Relaxed point defects in MgZnO2 (I41/amd)

Each is one defect in a periodic cell, named by the atoms that it adds and removes. Nearby atoms may have rearranged, and its site needn't be the most stable one. Unless it was free, the lattice is the bulk crystal's, which may come from another functional.

O in place of one Mg atom (Mg23O49Zn24, charge -3, atomic moments summing to 0.9 μB), loosely relaxed in r2SCAN+rVV10:
96
Lattice="-6.328 -6.328 -4.2415 6.328 -6.328 -4.2415 4.2186 -4.2186 8.4831" pbc="T T T"
Mg 0.007 -10.577 -6.398
O -2.091 -10.524 -6.314
O 2.124 -10.522 -6.316
O 0.049 -12.602 -6.167
Mg 2.087 -10.581 -4.256
O 0.013 -10.503 -4.258
Zn -0.007 -8.453 -4.258
Zn 4.085 -8.543 -4.259
O 2.139 -12.64 -4.183
O -2.088 -8.454 -4.186
Zn -4.083 -8.357 -4.246
O 2.093 -8.442 -4.202
O 5.485 -7.293 -4.172
Zn 4.398 -6.35 -2.469
Mg 6.333 -8.327 -2.31
O 2.115 -14.718 -2.205
O -2.099 -10.537 -2.165
O 2.124 -10.536 -2.179
O 2.072 -6.353 -2.176
Zn -4.276 -6.331 -2.217
O -2.099 -6.327 -2.156
O 0.016 -12.641 -2.081
Mg 2.123 -12.648 -2.128
O 4.225 -12.648 -2.079
Zn 0.004 -10.541 -2.121
Zn 4.253 -10.543 -2.118
Mg -2.104 -8.434 -2.106
O 0.005 -8.44 -2.075
Mg 2.119 -8.42 -2.115
Zn -0.002 -6.345 -2.109
O -0.015 -4.284 -2.073
Mg -2.091 -4.215 -2.128
Mg 2.106 -4.219 -2.112
O 4.199 -8.459 -2.044
O -4.174 -8.428 -2.038
O 2.099 -12.637 -0.055
O -2.096 -8.428 -0.053
Zn 2.203 -6.386 -0.055
Zn 2.174 -14.674 0.001
O 4.238 -14.597 0.046
Mg 4.242 -12.606 -0.002
O 0.047 -10.532 0.015
Zn 2.107 -10.533 -0.004
O 4.2 -10.546 0.037
Zn 6.359 -10.522 -0.018
Mg -0.013 -8.453 0.016
O 6.336 -8.466 -0.027
O 2.109 -8.44 -0.039
Mg 4.262 -8.423 -0.014
Zn -2.129 -6.372 0.009
Zn 6.326 -6.364 0.04
Mg 0.049 -4.401 -0.003
O 2.222 -4.403 -0.043
Mg 4.25 -4.29 -0.021
O -2.105 -4.234 -0.045
O -0.013 -6.394 0.066
O 4.262 -6.364 0.096
O 0.454 -2.576 0.07
O -2.079 -10.508 1.95
Zn 2.114 -12.653 2.112
O 0.036 -12.634 2.064
O 4.214 -12.633 2.086
Zn 6.333 -12.631 2.078
O 6.267 -10.554 2.127
O 2.124 -10.543 2.145
Mg 4.204 -10.523 2.106
O 0.014 -8.447 2.089
Zn 2.118 -8.427 2.139
O 4.211 -8.445 2.066
Mg 0.011 -6.368 2.144
Mg 4.208 -6.335 2.12
O -0.009 -4.293 2.106
Zn 2.083 -4.199 2.055
Mg -0.034 -10.538 2.156
Mg 8.502 -10.521 2.234
Zn -2.116 -8.509 2.229
Zn 6.345 -8.455 2.164
O 2.103 -6.344 2.178
O 8.04 -10.182 4.144
O 4.198 -6.286 4.141
O 4.183 -10.572 4.183
O 0.174 -10.521 4.201
Mg 2.159 -10.515 4.24
Mg 6.183 -10.489 4.239
Zn -0.07 -8.505 4.248
O 0.015 -6.329 4.209
Zn 4.188 -4.221 4.208
Mg 2.104 -2.111 4.236
O 2.13 -8.418 4.285
Zn 4.188 -8.334 4.314
O 6.186 -8.342 4.283
Mg 2.127 -6.295 4.257
Mg 6.271 -6.295 4.261
O 2.086 -4.21 4.277
O 2.113 -6.329 6.307
Zn 4.206 -6.123 6.754

O in place of one Zn atom (Mg24O49Zn23, charge +2), loosely relaxed in r2SCAN+rVV10:
96
Lattice="-6.328 -6.328 -4.2415 6.328 -6.328 -4.2415 4.2186 -4.2186 8.4831" pbc="T T T"
O 0.003 -12.654 -6.499
Mg -0.006 -10.596 -6.349
O 2.107 -10.543 -6.327
O -0.002 -10.394 -4.263
Zn 0.001 -8.391 -4.271
O 2.29 -12.653 -4.209
Mg -2.085 -10.565 -4.246
Mg 2.086 -10.568 -4.244
Zn -4.222 -8.419 -4.224
O -2.111 -8.436 -4.201
O 2.121 -8.445 -4.2
Zn 4.226 -8.426 -4.239
Mg 2.13 -6.337 -4.238
O 0.003 -12.647 -3.757
O 0.006 -12.659 -2.364
Mg 2.199 -12.655 -2.152
O -2.064 -10.56 -2.164
O 2.066 -10.56 -2.164
O -2.095 -6.318 -2.161
Zn 0.004 -6.311 -2.162
O 2.104 -6.317 -2.168
O 4.243 -12.651 -2.088
Zn 4.234 -10.53 -2.12
Zn 0.004 -10.421 -2.137
O -4.211 -8.436 -2.082
Mg -2.121 -8.411 -2.125
O 0.002 -8.394 -2.075
Mg 2.126 -8.414 -2.125
O 4.216 -8.438 -2.082
Mg 6.329 -8.386 -2.095
Zn -4.295 -6.32 -2.072
Zn 4.303 -6.325 -2.072
Mg -2.113 -4.227 -2.129
O 0.008 -4.222 -2.097
Mg 2.119 -4.233 -2.116
O 4.214 -4.218 -2.088
O 2.06 -12.657 -0.091
O 4.216 -14.753 0.009
Mg 4.211 -12.668 -0.002
O 0.002 -10.575 0.002
Zn 2.11 -10.555 -0.009
O 4.194 -10.553 0.025
Zn 6.328 -10.592 -0.03
O 6.33 -8.59 -0.016
O -2.095 -8.426 -0.032
Mg 0.003 -8.443 0.006
O 2.099 -8.425 -0.035
Mg 4.246 -8.416 -0.007
Mg 8.415 -8.417 -0.008
Zn -2.055 -6.328 -0.023
O 0.004 -6.32 0.043
Zn 2.06 -6.324 -0.021
O 4.042 -6.326 0.032
O -2.101 -4.229 -0.031
Mg 0.001 -4.195 0.005
O 2.103 -4.229 -0.025
O -0.001 -2.125 0.027
Zn 2.117 -12.665 2.143
O 4.2 -12.663 2.067
Zn 6.322 -12.684 2.128
Mg 4.206 -10.558 2.1
O 6.327 -10.599 2.149
Mg 8.445 -10.567 2.106
Mg 0.003 -10.542 2.127
O 2.109 -10.55 2.141
Zn 6.331 -8.566 2.105
Zn -2.101 -8.443 2.121
O -0.001 -8.444 2.077
Zn 2.1 -8.447 2.122
O 4.257 -8.422 2.069
O 8.399 -8.422 2.07
Mg 0 -6.335 2.135
Mg 4.13 -6.329 2.085
O -0.001 -4.218 2.086
Zn 2.097 -4.202 2.122
O 2.085 -6.328 2.158
O 4.27 -6.326 4.145
O 4.225 -10.562 4.175
O 8.431 -10.552 4.178
O 0.008 -10.547 4.192
Mg 2.096 -10.54 4.242
Zn 8.444 -8.451 4.244
Zn -0.009 -8.45 4.25
Zn 4.221 -8.432 4.229
O 6.328 -8.411 4.237
O 0.001 -6.314 4.207
Mg 2.114 -6.338 4.241
Zn 4.216 -4.226 4.232
O 2.12 -8.435 4.262
O 2.13 -4.227 4.266
Mg 6.332 -6.334 4.359
O 2.123 -6.343 6.316
Zn 4.211 -6.34 6.375
O 6.325 -6.334 6.358
O 4.219 -4.224 6.378
Mg 4.219 -4.219 8.464

O in place of one Zn atom (Mg24O49Zn23, charge -2), loosely relaxed in r2SCAN+rVV10:
96
Lattice="-6.328 -6.328 -4.2415 6.328 -6.328 -4.2415 4.2186 -4.2186 8.4831" pbc="T T T"
Mg -0.002 -10.601 -6.316
O 2.098 -10.551 -6.32
O -2.106 -10.538 -6.325
O 0.003 -10.423 -4.29
Zn -4.192 -8.418 -4.256
Zn 0.008 -8.424 -4.253
O 2.256 -12.656 -4.215
Mg -2.078 -10.571 -4.238
Mg 2.067 -10.596 -4.241
O -2.099 -8.417 -4.226
O 2.133 -8.418 -4.201
Zn 4.204 -8.404 -4.242
Mg -2.127 -6.318 -4.234
Mg 2.133 -6.316 -4.233
Mg 6.332 -8.393 -2.252
O 6.324 -6.334 -2.3
O 2.121 -14.751 -2.179
Mg 2.03 -12.65 -2.179
Zn 0.003 -10.609 -2.238
O -2.118 -10.527 -2.169
O 2.136 -10.537 -2.169
O -4.147 -8.424 -2.165
O -2.086 -6.319 -2.181
O 2.091 -6.324 -2.182
O 4.229 -12.642 -2.058
Zn 4.242 -10.529 -2.121
Mg -2.084 -8.427 -2.148
O 0.008 -8.447 -2.078
Mg 2.109 -8.427 -2.125
O 4.228 -8.418 -2.059
Zn 0.001 -6.337 -2.147
Mg -2.133 -4.224 -2.116
O -0.01 -4.216 -2.101
Mg 2.119 -4.227 -2.114
Zn -4.315 -6.348 -2.01
Zn 4.321 -6.325 -1.956
O -0.01 -12.562 -1.877
O 6.653 -8.83 -0.402
O -2.077 -8.444 -0.053
O -2.103 -4.178 -0.058
O 2.078 -4.164 -0.065
Zn 2.127 -14.771 0.018
O 4.221 -14.738 0.035
O 2.125 -12.651 -0.018
Mg 4.196 -12.651 -0.002
Zn -2.077 -10.551 -0.027
Zn 2.09 -10.545 -0.019
Mg -0.003 -8.456 -0.014
O 2.073 -8.456 -0.046
Mg -4.129 -8.395 -0.023
Mg 4.133 -8.349 0.037
Zn -2.091 -6.302 -0.007
O -0.01 -6.334 0.023
Zn 2.04 -6.29 0.008
Mg -0.007 -4.202 -0.038
O -0.019 -2.097 -0.027
Mg 0.004 -12.613 0.065
Zn 6.316 -10.665 0.051
O 0.001 -10.519 0.098
O 4.216 -10.503 0.051
O 3.986 -6.261 0.054
O 6.001 -7.786 0.392
O -0.003 -4.258 1.982
O 0.005 -12.648 2.093
Zn 2.135 -12.648 2.132
O 4.238 -12.627 2.053
Mg 0.002 -10.526 2.131
Mg 4.209 -10.51 2.122
Mg 8.434 -10.52 2.097
Zn -2.109 -8.408 2.113
O -0.003 -8.415 2.086
Zn 2.081 -8.418 2.132
Mg -0.006 -6.321 2.113
Mg 4.266 -6.306 2.084
Zn 2.094 -4.206 2.125
Zn 6.314 -12.668 2.159
O -2.106 -10.522 2.159
O 2.104 -10.544 2.171
O 6.321 -10.512 2.16
O 4.12 -8.423 2.159
Zn 6.331 -8.337 2.241
O 2.076 -6.316 2.195
Mg -2.12 -10.519 4.201
O 0 -10.532 4.18
O 4.223 -10.547 4.192
O 8.43 -10.526 4.164
O -0.007 -6.332 4.206
Mg 2.125 -6.328 4.241
O 4.21 -6.339 4.241
Zn -0.018 -8.454 4.266
O 2.077 -8.431 4.306
Zn 4.196 -8.43 4.25
O 6.335 -8.431 4.305
O 2.192 -4.259 4.28
O 2.08 -6.319 6.313
Zn 4.206 -6.31 6.353

O in place of one Zn atom (Mg24O49Zn23, charge -4), loosely relaxed in r2SCAN+rVV10:
96
Lattice="-6.328 -6.328 -4.2415 6.328 -6.328 -4.2415 4.2186 -4.2186 8.4831" pbc="T T T"
O 0.126 -12.521 -6.686
Mg 0.001 -10.56 -6.355
O 2.132 -10.524 -6.304
O -0.015 -10.416 -4.306
Zn 0.003 -8.412 -4.267
O 2.264 -12.668 -4.172
Mg 2.064 -10.594 -4.226
Mg -2.146 -10.505 -4.198
O 2.095 -8.457 -4.171
Zn -4.268 -8.368 -4.182
O -2.117 -8.399 -4.198
Zn 4.221 -8.355 -4.184
Zn -0.006 -10.621 -2.278
O 2.08 -10.569 -2.163
O -2.103 -6.313 -2.175
Zn -0.018 -6.304 -2.171
O 2.014 -6.334 -2.167
O 2.262 -14.723 -2.141
Mg 2.104 -12.667 -2.129
O -2.08 -10.492 -2.145
Zn 4.221 -10.512 -2.134
O 4.098 -8.492 -2.14
O -4.161 -8.418 -2.057
Mg -2.082 -8.415 -2.127
O -0.011 -8.425 -2.081
Mg 2.068 -8.413 -2.143
Mg -2.096 -4.22 -2.108
O -0.011 -4.217 -2.053
Mg 2.126 -4.248 -2.078
O 4.248 -12.601 -2.044
Zn -4.325 -6.338 -1.958
O 4.226 -4.245 -2.044
O 0.01 -12.597 -1.938
Mg 6.368 -8.392 -1.835
Zn 4.571 -6.302 -1.674
O 5.622 -7.316 -0.414
O 2.027 -8.476 -0.056
O -2.014 -8.416 -0.052
O 4.233 -14.715 0.004
O 2.113 -12.671 -0.021
Mg 4.168 -12.685 0.005
Zn -1.982 -10.6 0.002
Zn 2.084 -10.571 -0.022
O 4.162 -10.54 0.042
Mg -4.003 -8.458 0.025
Mg 0 -8.465 -0.019
Mg 4.031 -8.344 -0.046
Zn -2.081 -6.292 0.011
Zn 1.909 -6.253 -0.036
O -2.111 -4.195 -0.048
Mg -0.025 -4.125 0.025
O 2.025 -4.056 -0.018
O -0.029 -2.077 0.036
Zn 6.209 -10.791 0.089
O 0.02 -10.561 0.071
O 6.92 -9.142 0.108
O -0.034 -6.314 0.071
O 3.724 -6.093 0.201
Zn 6.25 -7.887 1.313
Mg 8.334 -10.475 2.022
O 4.201 -8.411 2.026
Zn 2.105 -12.671 2.139
O 4.172 -12.656 2.051
O 0.027 -12.649 2.078
Mg 0.033 -10.555 2.118
Mg 4.253 -10.509 2.112
Zn -2.065 -8.44 2.14
O 0.002 -8.433 2.068
Zn 2.108 -8.41 2.127
Mg -0.007 -6.327 2.146
Mg 4.175 -6.277 2.107
O -0.009 -4.234 2.052
Zn 6.34 -12.701 2.214
O 6.279 -10.73 2.231
O -2.039 -10.562 2.154
O 2.128 -10.524 2.155
Zn 2.08 -4.223 2.222
O 2.032 -6.356 2.275
O 0.049 -10.535 4.139
O 8.435 -10.535 4.082
Mg 2.099 -10.531 4.238
O 4.195 -10.531 4.179
Mg 6.377 -10.516 4.246
Zn 4.326 -8.455 4.16
Zn 8.391 -8.499 4.203
O -0.018 -6.395 4.215
O 4.271 -6.435 4.209
Zn -0.01 -8.49 4.283
O 2.114 -8.457 4.296
Mg 2.165 -6.38 4.281
Mg 6.351 -6.405 4.265
O 2.428 -4.397 4.267
O 6.352 -8.46 4.392
O 2.127 -6.358 6.322
Zn 4.213 -6.326 6.365
Mg 4.181 -4.211 8.397

O in place of one Zn atom (Mg24O49Zn23, charge -1, atomic moments summing to 0.9 μB), loosely relaxed in r2SCAN+rVV10:
96
Lattice="-6.328 -6.328 -4.2415 6.328 -6.328 -4.2415 4.2186 -4.2186 8.4831" pbc="T T T"
Mg 0.003 -10.606 -6.314
O 2.101 -10.553 -6.322
O -2.103 -10.546 -6.323
O 0.003 -10.43 -4.282
Zn -4.19 -8.418 -4.258
Zn 0.008 -8.429 -4.253
Zn 4.203 -8.409 -4.251
O 2.258 -12.659 -4.216
Mg -2.062 -10.57 -4.241
Mg 2.065 -10.599 -4.243
O -2.106 -8.424 -4.226
O 2.134 -8.415 -4.207
Mg -2.128 -6.323 -4.234
Mg 2.128 -6.32 -4.232
Mg 6.338 -8.394 -2.269
O 6.324 -6.342 -2.297
O 2.096 -14.744 -2.185
Mg 2.05 -12.65 -2.174
Zn 0.003 -10.606 -2.227
O -2.108 -10.541 -2.167
O 2.121 -10.541 -2.161
O -4.159 -8.435 -2.157
O -2.086 -6.322 -2.178
Zn -0.002 -6.338 -2.151
O 2.1 -6.325 -2.17
O 4.231 -12.639 -2.06
Zn 4.233 -10.531 -2.126
Mg -2.081 -8.429 -2.149
O 0.008 -8.443 -2.081
Mg 2.104 -8.431 -2.131
O 4.232 -8.424 -2.055
Mg -2.132 -4.225 -2.115
O -0.006 -4.217 -2.097
Mg 2.12 -4.227 -2.112
Zn -4.309 -6.344 -2.018
Zn 4.311 -6.33 -2.015
O -0.014 -12.597 -1.887
O 6.62 -8.743 -0.358
O -2.07 -8.45 -0.05
O 2.096 -4.202 -0.055
Zn 2.136 -14.766 0.022
O 4.221 -14.742 0.03
O 2.124 -12.654 -0.017
Mg 4.201 -12.653 -0.001
Zn 6.316 -10.655 0.033
Zn 2.092 -10.554 -0.014
Zn -2.082 -10.548 -0.019
O 4.223 -10.499 0.048
Mg -0.003 -8.457 -0.014
Mg -4.102 -8.387 -0.028
O 2.07 -8.443 -0.042
Mg 4.104 -8.383 0.034
Zn -2.087 -6.302 -0.011
O -0.001 -6.329 0.03
Zn 2.045 -6.301 0.001
O 4.016 -6.296 0.047
O -2.1 -4.179 -0.05
Mg -0.008 -4.208 -0.03
O -0.009 -2.109 -0.032
Mg 0.006 -12.619 0.073
O 0.002 -10.53 0.078
O 5.988 -7.704 0.392
O 0.002 -4.234 2.017
O 0.004 -12.653 2.099
Zn 2.138 -12.652 2.133
O 4.243 -12.627 2.055
O -2.114 -10.52 2.15
Mg 0.001 -10.526 2.128
Mg 4.209 -10.516 2.124
O 6.317 -10.471 2.147
Mg 8.429 -10.513 2.098
Zn -2.109 -8.406 2.119
O -0.002 -8.417 2.085
Zn 2.079 -8.429 2.143
O 4.144 -8.422 2.149
Mg -0.006 -6.321 2.116
Mg 4.246 -6.308 2.108
Zn 2.103 -4.206 2.117
Zn 6.314 -12.671 2.154
O 2.107 -10.543 2.163
O 2.086 -6.319 2.178
Zn 6.319 -8.336 2.269
Mg -2.114 -10.521 4.198
O 0.001 -10.535 4.179
O 4.225 -10.549 4.192
O 8.429 -10.526 4.168
O -0.002 -6.328 4.205
Mg 2.115 -6.326 4.242
O 4.201 -6.325 4.24
Zn -0.018 -8.455 4.266
O 2.084 -8.43 4.299
Zn 4.188 -8.433 4.262
O 6.331 -8.43 4.304
O 2.153 -4.227 4.269
O 2.075 -6.31 6.311
Zn 4.202 -6.313 6.354

O in place of one Zn atom (Mg24O49Zn23, charge -3, atomic moments summing to 0.9 μB), loosely relaxed in r2SCAN+rVV10:
96
Lattice="-6.328 -6.328 -4.2415 6.328 -6.328 -4.2415 4.2186 -4.2186 8.4831" pbc="T T T"
O 0.04 -12.583 -6.597
Mg -0.007 -10.568 -6.336
O -2.107 -10.539 -6.309
O 2.118 -10.536 -6.314
O -0.006 -10.412 -4.296
Zn 0.011 -8.416 -4.252
O 2.265 -12.66 -4.198
Mg 2.068 -10.59 -4.234
Mg -2.121 -10.499 -4.224
Zn -4.253 -8.387 -4.195
O -2.116 -8.399 -4.205
O 2.125 -8.434 -4.187
Zn 4.225 -8.378 -4.195
Zn 0.002 -10.632 -2.262
O 2.152 -14.745 -2.165
Mg 2.076 -12.655 -2.153
O -2.094 -10.516 -2.162
O 2.115 -10.545 -2.165
O -2.086 -6.313 -2.177
Zn -0.001 -6.317 -2.158
O 2.046 -6.327 -2.174
O 4.23 -12.643 -2.052
Zn 4.237 -10.529 -2.13
O -4.162 -8.403 -2.091
Mg -2.082 -8.421 -2.129
O 0 -8.437 -2.079
Mg 2.091 -8.41 -2.134
O 4.176 -8.431 -2.08
Mg -2.103 -4.216 -2.114
O -0.009 -4.213 -2.064
Mg 2.121 -4.235 -2.089
Zn -4.308 -6.323 -1.997
O 0.023 -12.618 -1.923
Mg 6.334 -8.314 -1.898
Zn 4.428 -6.323 -1.802
O 6.774 -8.99 -0.06
O 5.653 -7.291 -0.107
O 4.221 -14.735 0.015
O 2.12 -12.664 -0.016
Mg 4.179 -12.679 0.001
Zn 6.29 -10.757 0.033
Zn -2.034 -10.592 -0.026
Zn 2.081 -10.574 -0.021
O 4.181 -10.543 0.038
Mg -0.004 -8.474 -0.017
O 2.053 -8.473 -0.044
Mg -4.064 -8.433 -0.008
O -2.046 -8.44 -0.042
Mg 4.074 -8.414 0.002
Zn -2.085 -6.296 0.001
O -0.032 -6.33 0.049
Zn 1.946 -6.267 -0.008
O -2.108 -4.179 -0.045
Mg -0.021 -4.14 0.018
O 2.038 -4.099 -0.024
O -0.025 -2.078 0.04
O 0.008 -10.554 0.077
O 3.818 -6.119 0.087
Zn 6.32 -8.191 1.687
Mg 4.263 -6.308 2.04
O -0.018 -4.269 2.034
Zn 2.118 -12.657 2.135
O 0.01 -12.642 2.089
O 4.216 -12.644 2.051
Mg 0.014 -10.545 2.125
Mg 4.248 -10.53 2.115
Mg 8.411 -10.526 2.073
Zn -2.099 -8.431 2.129
O 0.001 -8.436 2.076
Zn 2.105 -8.421 2.132
O 4.213 -8.44 2.064
Mg -0.01 -6.343 2.126
Zn 6.339 -12.668 2.188
O 6.319 -10.62 2.184
O -2.079 -10.546 2.163
O 2.122 -10.533 2.162
O 2.061 -6.35 2.212
Zn 2.076 -4.208 2.177
O 8.436 -10.534 4.132
O 0.022 -10.527 4.169
Mg 2.101 -10.534 4.243
O 4.213 -10.546 4.181
Mg 6.372 -10.51 4.239
Zn 8.4 -8.473 4.228
Zn 4.288 -8.444 4.196
O -0.004 -6.381 4.205
Mg 2.167 -6.367 4.245
O 4.249 -6.394 4.204
Zn -0.007 -8.472 4.27
O 2.119 -8.45 4.288
Mg 6.342 -6.371 4.275
O 2.313 -4.344 4.276
O 6.34 -8.447 4.354
O 2.117 -6.345 6.312
Zn 4.217 -6.326 6.364
Mg 4.192 -4.206 8.435

Mg in place of one O atom (Mg25O47Zn24, charge +2), loosely relaxed in r2SCAN+rVV10:
96
Lattice="-6.328 -6.328 -4.2415 6.328 -6.328 -4.2415 4.2186 -4.2186 8.4831" pbc="T T T"
Mg 0.023 -10.445 -6.375
O 2.105 -10.523 -6.32
O 0.029 -10.48 -4.294
Mg 2.172 -10.475 -4.26
Zn -4.177 -8.431 -4.272
Zn 4.247 -8.437 -4.281
Mg -2.092 -10.557 -4.236
O -2.101 -8.45 -4.22
Zn -0.005 -8.403 -4.226
O 2.133 -8.398 -4.193
Mg -2.137 -6.324 -4.233
O 2.159 -12.631 -4.144
Zn 0.277 -12.322 -3.744
Zn 3.841 -6.119 -2.528
Mg 6.526 -8.792 -2.275
O -2.048 -10.569 -2.156
O 2.124 -10.525 -2.158
O -2.171 -6.328 -2.157
O 1.993 -6.317 -2.172
O 4.233 -12.685 -2.063
Zn 4.222 -10.597 -2.135
Mg -2.124 -8.423 -2.127
O -0.006 -8.418 -2.077
Mg 2.099 -8.412 -2.12
O 4.306 -8.242 -2.086
Zn -4.46 -6.318 -2.145
Zn -0.076 -6.327 -2.133
Mg -2.139 -4.234 -2.135
O -0.03 -4.219 -2.091
Mg 2.037 -4.174 -2.105
O 4.234 -4.249 -2.07
Mg 2.212 -12.664 -2.038
Zn 0.005 -10.432 -1.975
O 0.037 -12.682 -1.927
Mg 5.565 -6.919 -1.265
O 6.331 -8.397 -0.173
Zn 2.12 -14.709 -0.087
O 2.13 -8.418 -0.052
Mg -0.004 -4.302 -0.05
O 4.202 -14.784 0.048
O 2.141 -12.651 -0.002
Mg 4.254 -12.654 0.005
Zn 6.33 -10.573 -0.008
Zn 2.11 -10.544 0.021
O 4.225 -10.535 -0.002
O -2.111 -8.45 -0.047
Mg -4.212 -8.422 -0.029
Mg 0.002 -8.416 0.015
O -0.012 -6.352 0.026
Zn -2.107 -6.344 -0.032
Zn 2.123 -6.341 0.013
O 2.12 -4.259 -0.039
O -2.096 -4.195 -0.016
O 0.023 -2.133 0.015
Mg 0.007 -12.657 0.06
O 0.02 -10.535 0.063
Mg 4.17 -8.499 0.067
O 4.336 -6.331 0.101
O 8.413 -8.428 2.049
O -0.012 -4.342 2.049
O 0.006 -12.658 2.094
Zn 2.119 -12.636 2.13
O 4.227 -12.631 2.077
Zn 6.349 -12.646 2.103
Mg 4.192 -10.553 2.109
Mg 0.005 -10.533 2.116
O 2.109 -10.536 2.148
O 6.307 -10.531 2.112
Mg 8.431 -10.543 2.063
O 4.249 -8.452 2.092
Zn 6.329 -8.454 2.142
Zn -2.096 -8.445 2.086
O 0.004 -8.441 2.082
Zn 2.101 -8.45 2.148
Mg 0.004 -6.371 2.118
Zn 2.198 -4.304 2.123
O 2.151 -2.188 2.126
O 2.136 -6.358 2.153
Mg 4.236 -6.354 2.163
Mg 6.219 -10.549 4.143
O 8.44 -10.542 4.088
Mg -2.091 -10.549 4.153
O -0.01 -10.547 4.181
O 4.186 -10.544 4.182
Zn -0.002 -8.445 4.24
Zn 4.198 -8.44 4.249
O 0.005 -6.344 4.203
Mg 2.104 -6.347 4.242
O 4.219 -6.334 4.223
Zn 4.215 -4.221 4.247
O 6.349 -8.463 4.312
O 2.102 -8.442 4.276
O 2.089 -4.222 4.25
O 2.102 -6.326 6.313
Zn 4.194 -6.329 6.347
O 4.217 -4.217 6.364

Mg in place of one O atom (Mg25O47Zn24, charge +4), loosely relaxed in r2SCAN+rVV10:
96
Lattice="-6.328 -6.328 -4.2415 6.328 -6.328 -4.2415 4.2186 -4.2186 8.4831" pbc="T T T"
Mg -0.072 -10.328 -6.41
O 1.914 -10.979 -6.287
Mg 0.96 -12.55 -5.295
O -0.001 -10.933 -4.445
O 2.055 -8.498 -4.267
Zn 4.205 -8.435 -4.268
Mg 2.182 -10.563 -4.181
O -2.062 -8.453 -4.25
Zn 0.009 -8.366 -4.236
O 2.309 -12.656 -4.037
Zn -3.744 -6.409 -2.653
Mg 6.271 -8.631 -2.204
O -1.921 -6.347 -2.23
O 2.05 -6.346 -2.199
Mg 2.147 -12.664 -2.056
Zn 4.204 -10.594 -2.14
O 2.125 -10.537 -2.141
Mg -2.049 -8.484 -2.147
O 0.011 -8.507 -2.148
Mg 2.09 -8.455 -2.14
O 4.22 -8.366 -2.132
O -4.287 -8.218 -2.113
Zn 0.051 -6.322 -2.146
Zn 4.046 -6.331 -2.149
O 4.237 -4.299 -2.092
Mg -2.051 -4.228 -2.126
O 0.007 -4.179 -2.08
Mg 2.087 -4.217 -2.123
O 4.247 -12.679 -2.021
Zn 0.025 -10.535 -2.021
O 0.042 -12.634 -1.879
O 6.369 -7.919 -0.356
O -2.103 -8.468 -0.094
O 2.084 -8.451 -0.062
Mg 4.157 -8.415 -0.06
O -2.091 -4.19 -0.058
Zn 2.084 -2.144 -0.094
Zn 2.111 -14.76 -0.003
O 2.152 -12.652 0.015
O 6.299 -12.714 0.025
Mg 4.226 -12.636 -0.002
O -0.007 -10.551 0.031
Zn 6.329 -10.62 -0.01
Zn 2.119 -10.537 -0.015
O 4.311 -10.48 -0.007
Mg -4.177 -8.399 0.014
Mg -0.009 -8.448 -0.019
Zn -2.067 -6.343 0.005
O -0.026 -6.338 0.025
Zn 1.997 -6.346 0.023
O 3.988 -6.314 0.003
Mg -0.015 -4.241 -0.029
O 2.072 -4.189 -0.021
Mg 4.164 -4.225 -0.03
O 4.208 -14.847 0.086
O -0.009 -2.023 0.061
Zn 5.77 -6.35 0.624
Mg 0.008 -10.531 2.031
O 4.281 -8.364 2.024
O 0.011 -12.659 2.085
Zn 2.091 -12.612 2.097
O 4.249 -12.604 2.092
Zn 6.321 -12.587 2.128
O 2.158 -10.513 2.087
Mg 4.26 -10.479 2.058
O 6.344 -10.491 2.12
Mg 8.409 -10.527 2.073
Zn -2.123 -8.414 2.057
O -0.032 -8.446 2.054
Zn 2.079 -8.44 2.081
O 8.401 -8.444 2.086
Mg -0.03 -6.36 2.127
O -0.004 -4.254 2.079
O 4.193 -4.251 2.052
Zn 2.093 -4.248 2.101
O 2.023 -6.356 2.208
Zn 6.34 -8.445 2.275
Mg 4.001 -6.33 2.283
O -0.034 -10.562 4.012
Mg 2.27 -10.528 4.084
O 4.272 -10.503 4.125
O 8.451 -10.557 4.219
Mg 6.323 -10.537 4.218
Zn -0.03 -8.445 4.159
O 2.016 -4.159 4.213
Zn 4.203 -4.211 4.227
O 2.076 -8.472 4.286
Zn 4.218 -8.425 4.265
O 6.334 -8.434 4.318
Mg 2.042 -6.365 4.276
O 4.15 -6.326 4.255
Mg 6.32 -6.325 4.32
O 2.031 -6.351 6.327
Zn 4.19 -6.33 6.339
O 4.165 -4.222 6.299
Mg 4.19 -4.211 8.251
